Relaxed crystal structures

ZrPtAl (P-62m), relaxed in r2SCAN+rVV10:
{"group": "P-62m", "cell": {"a": 6.782, "c": 3.976}, "sites": [["Zr", "3f", 0.4149, 0, 0], ["Pt", "1a", 0, 0, 0], ["Pt", "2d", "1/3", "2/3", 0.5], ["Al", "3g", 0.7525, 0, 0.5]]}

Zr2Ir (I4/mcm), relaxed in r2SCAN+rVV10:
{"group": "I4/mcm", "cell": {"a": 6.484, "c": 5.751}, "sites": [["Zr", "8h", 0.1726, 0.6726, 0], ["Ir", "4a", 0, 0, 0.25]]}

ZrFeP (Pnma), relaxed in vdW-DF-cx:
{"group": "Pnma", "cell": {"a": 6.273, "b": 3.732, "c": 7.004}, "sites": [["Zr", "4c", 0.0144, 0.25, 0.1861], ["Fe", "4c", 0.1459, 0.25, 0.5627], ["P", "4c", 0.2831, 0.25, 0.8887]]}

ZrOsP (P-62m), relaxed in r2SCAN+rVV10:
{"group": "P-62m", "cell": {"a": 6.411, "c": 3.853}, "sites": [["Zr", "3f", 0.4169, 0, 0], ["Os", "3g", 0.7536, 0, 0.5], ["P", "1a", 0, 0, 0], ["P", "2d", "1/3", "2/3", 0.5]]}

ZrIrSi (Pnma), relaxed in r2SCAN+rVV10:
{"group": "Pnma", "cell": {"a": 6.552, "b": 3.952, "c": 7.381}, "sites": [["Zr", "4c", 0.0174, 0.25, 0.1823], ["Ir", "4c", 0.1509, 0.25, 0.566], ["Si", "4c", 0.2791, 0.25, 0.8824]]}
